Relaxed structures from a DFT study of AlClI2 adsorbed on Al-terminated γ-TiAl(110)

They can include metastable forms and reference structures, such as a clean host or a free molecule. Learned potentials proposed many of the starting structures, and made any amorphous part.

A slab (Al49ClI2Ti36), relaxed in rev-vdW-DF2 with the first 48 atoms held:
88
Lattice="12.1905 0 0 -4.0635 11.2331 0 0 0 25" pbc="T T F"
Al 0 1.404 6
Al 4.064 1.404 6
Al 8.127 1.404 6
Al 0 4.212 6
Al 4.064 4.212 6
Al 8.127 4.212 6
Al 0 7.021 6
Al 4.064 7.021 6
Al 8.127 7.021 6
Al 0 9.829 6
Al 4.064 9.829 6
Al 8.127 9.829 6
Ti 2.032 0 7.404
Ti 6.095 0 7.404
Ti 10.159 0 7.404
Ti 2.032 2.808 7.404
Ti 6.095 2.808 7.404
Ti 10.159 2.808 7.404
Ti -2.032 5.617 7.404
Ti 2.032 5.617 7.404
Ti 6.095 5.617 7.404
Ti -2.032 8.425 7.404
Ti 2.032 8.425 7.404
Ti 6.095 8.425 7.404
Al 0 1.404 8.808
Al 4.064 1.404 8.808
Al 8.127 1.404 8.808
Al 0 4.212 8.808
Al 4.064 4.212 8.808
Al 8.127 4.212 8.808
Al 0 7.021 8.808
Al 4.064 7.021 8.808
Al 8.127 7.021 8.808
Al 0 9.829 8.808
Al 4.064 9.829 8.808
Al 8.127 9.829 8.808
Ti 2.032 0 10.212
Ti 6.095 0 10.212
Ti 10.159 0 10.212
Ti 2.032 2.808 10.212
Ti 6.095 2.808 10.212
Ti 10.159 2.808 10.212
Ti -2.032 5.617 10.212
Ti 2.032 5.617 10.212
Ti 6.095 5.617 10.212
Ti -2.032 8.425 10.212
Ti 2.032 8.425 10.212
Ti 6.095 8.425 10.212
Al 0.003 1.409 11.633
Al 4.063 1.401 11.636
Al 8.126 1.402 11.622
Al -0.007 4.219 11.636
Al 4.067 4.206 11.631
Al 8.133 4.224 11.643
Al -0.007 7.015 11.649
Al 4.067 7.026 11.63
Al 8.133 7.014 11.649
Al -0.003 9.822 11.639
Al 4.064 9.831 11.633
Al 8.131 9.829 11.627
Ti 6.097 0.001 13.041
Ti 10.156 0.014 13.029
Ti 2.032 2.81 13.049
Ti 10.163 2.82 13.032
Ti 2.068 5.618 13.037
Ti 6.073 5.615 13.045
Ti 6.101 8.428 13.047
Ti -2.032 11.223 13.043
Ti 6.108 2.806 13.054
Ti -2.023 8.406 13.076
Ti 2.032 8.422 13.054
Ti 10.137 5.626 13.155
Al 8.125 1.389 14.342
Al 8.113 9.856 14.336
Al -0.002 1.414 14.364
Al 4.066 1.402 14.36
Al 0.035 4.208 14.35
Al 4.071 4.207 14.375
Al 4.071 7.027 14.383
Al 0.005 9.831 14.367
Al 4.071 9.83 14.36
Al 8.061 4.185 14.455
Al 0.083 7.021 14.486
Al 8.011 7.059 14.491
Al 10.062 5.708 15.824
Cl 8.505 7.222 16.804
I 8.914 3.666 17.219
I -0.027 6.473 17.334

A slab (Al49ClI2Ti36), relaxed in rev-vdW-DF2 with the first 48 atoms held:
88
Lattice="12.1905 0 0 -4.0635 11.2331 0 0 0 25" pbc="T T F"
Al 0 1.404 6
Al 4.064 1.404 6
Al 8.127 1.404 6
Al 0 4.212 6
Al 4.064 4.212 6
Al 8.127 4.212 6
Al 0 7.021 6
Al 4.064 7.021 6
Al 8.127 7.021 6
Al 0 9.829 6
Al 4.064 9.829 6
Al 8.127 9.829 6
Ti 2.032 0 7.404
Ti 6.095 0 7.404
Ti 10.159 0 7.404
Ti 2.032 2.808 7.404
Ti 6.095 2.808 7.404
Ti 10.159 2.808 7.404
Ti -2.032 5.617 7.404
Ti 2.032 5.617 7.404
Ti 6.095 5.617 7.404
Ti -2.032 8.425 7.404
Ti 2.032 8.425 7.404
Ti 6.095 8.425 7.404
Al 0 1.404 8.808
Al 4.064 1.404 8.808
Al 8.127 1.404 8.808
Al 0 4.212 8.808
Al 4.064 4.212 8.808
Al 8.127 4.212 8.808
Al 0 7.021 8.808
Al 4.064 7.021 8.808
Al 8.127 7.021 8.808
Al 0 9.829 8.808
Al 4.064 9.829 8.808
Al 8.127 9.829 8.808
Ti 2.032 0 10.212
Ti 6.095 0 10.212
Ti 10.159 0 10.212
Ti 2.032 2.808 10.212
Ti 6.095 2.808 10.212
Ti 10.159 2.808 10.212
Ti -2.032 5.617 10.212
Ti 2.032 5.617 10.212
Ti 6.095 5.617 10.212
Ti -2.032 8.425 10.212
Ti 2.032 8.425 10.212
Ti 6.095 8.425 10.212
Al 0.001 1.402 11.624
Al 4.069 1.409 11.638
Al 8.125 1.409 11.644
Al 0.006 4.226 11.631
Al 4.067 4.203 11.648
Al 8.118 4.208 11.636
Al 0.005 7.025 11.64
Al 4.064 7.023 11.631
Al 8.124 7.012 11.637
Al 0.002 9.826 11.624
Al 4.065 9.838 11.637
Al 8.124 9.821 11.629
Ti 10.17 0.004 13.044
Ti 2.004 2.819 13.038
Ti 10.2 2.814 13.033
Ti 6.085 5.599 13.05
Ti -2.036 8.421 13.046
Ti 2.032 8.448 13.045
Ti 6.099 8.414 13.039
Ti -2.052 11.225 13.027
Ti 6.123 0.021 13.069
Ti 6.071 2.791 13.139
Ti 2.054 5.622 13.065
Ti 10.159 5.612 13.055
Al -0.012 9.819 14.35
Al 0.008 1.402 14.376
Al 3.93 1.38 14.434
Al 0.01 4.223 14.378
Al 8.157 4.207 14.358
Al 0.007 7.026 14.364
Al 4.06 7.045 14.35
Al 8.121 7.008 14.371
Al 4.079 9.837 14.371
Al 8.126 9.824 14.363
Al 8.226 1.406 14.452
Al 3.996 4.238 14.496
Al 5.992 2.656 15.785
Cl 4.738 4.279 16.859
I 4.327 0.667 17.098
I 8.106 2.24 17.353

A slab (Al49ClI2Ti36), relaxed in rev-vdW-DF2 with the first 48 atoms held:
88
Lattice="12.1905 0 0 -4.0635 11.2331 0 0 0 25" pbc="T T F"
Al 0 1.404 6
Al 4.064 1.404 6
Al 8.127 1.404 6
Al 0 4.212 6
Al 4.064 4.212 6
Al 8.127 4.212 6
Al 0 7.021 6
Al 4.064 7.021 6
Al 8.127 7.021 6
Al 0 9.829 6
Al 4.064 9.829 6
Al 8.127 9.829 6
Ti 2.032 0 7.404
Ti 6.095 0 7.404
Ti 10.159 0 7.404
Ti 2.032 2.808 7.404
Ti 6.095 2.808 7.404
Ti 10.159 2.808 7.404
Ti -2.032 5.617 7.404
Ti 2.032 5.617 7.404
Ti 6.095 5.617 7.404
Ti -2.032 8.425 7.404
Ti 2.032 8.425 7.404
Ti 6.095 8.425 7.404
Al 0 1.404 8.808
Al 4.064 1.404 8.808
Al 8.127 1.404 8.808
Al 0 4.212 8.808
Al 4.064 4.212 8.808
Al 8.127 4.212 8.808
Al 0 7.021 8.808
Al 4.064 7.021 8.808
Al 8.127 7.021 8.808
Al 0 9.829 8.808
Al 4.064 9.829 8.808
Al 8.127 9.829 8.808
Ti 2.032 0 10.212
Ti 6.095 0 10.212
Ti 10.159 0 10.212
Ti 2.032 2.808 10.212
Ti 6.095 2.808 10.212
Ti 10.159 2.808 10.212
Ti -2.032 5.617 10.212
Ti 2.032 5.617 10.212
Ti 6.095 5.617 10.212
Ti -2.032 8.425 10.212
Ti 2.032 8.425 10.212
Ti 6.095 8.425 10.212
Al -0.003 1.396 11.629
Al 4.066 1.401 11.624
Al 8.129 1.413 11.638
Al 0.001 4.21 11.623
Al 4.069 4.218 11.637
Al 8.125 4.218 11.644
Al 0.006 7.035 11.631
Al 4.067 7.012 11.648
Al 8.118 7.016 11.637
Al 0.005 9.834 11.64
Al 4.064 9.831 11.632
Al 8.123 9.82 11.637
Ti 6.096 0.023 13.045
Ti 2.011 2.8 13.026
Ti 10.171 2.812 13.044
Ti -1.989 5.622 13.033
Ti 2.004 5.628 13.037
Ti -2.035 11.229 13.046
Ti 6.099 11.222 13.04
Ti 6.123 2.829 13.068
Ti 6.072 5.6 13.138
Ti -2.031 8.42 13.055
Ti 2.054 8.43 13.065
Ti 6.085 8.407 13.051
Al 0 1.399 14.363
Al 4.052 1.395 14.352
Al 8.142 1.413 14.372
Al 0.009 4.21 14.376
Al 3.929 4.191 14.431
Al 0.011 7.031 14.378
Al 8.159 7.015 14.358
Al 0.008 9.834 14.364
Al 8.122 9.816 14.371
Al 4.06 9.853 14.351
Al 8.228 4.214 14.453
Al 3.996 7.046 14.496
Al 5.996 5.463 15.779
Cl 4.744 7.076 16.862
I 4.322 3.454 17.087
I 8.101 5.029 17.354
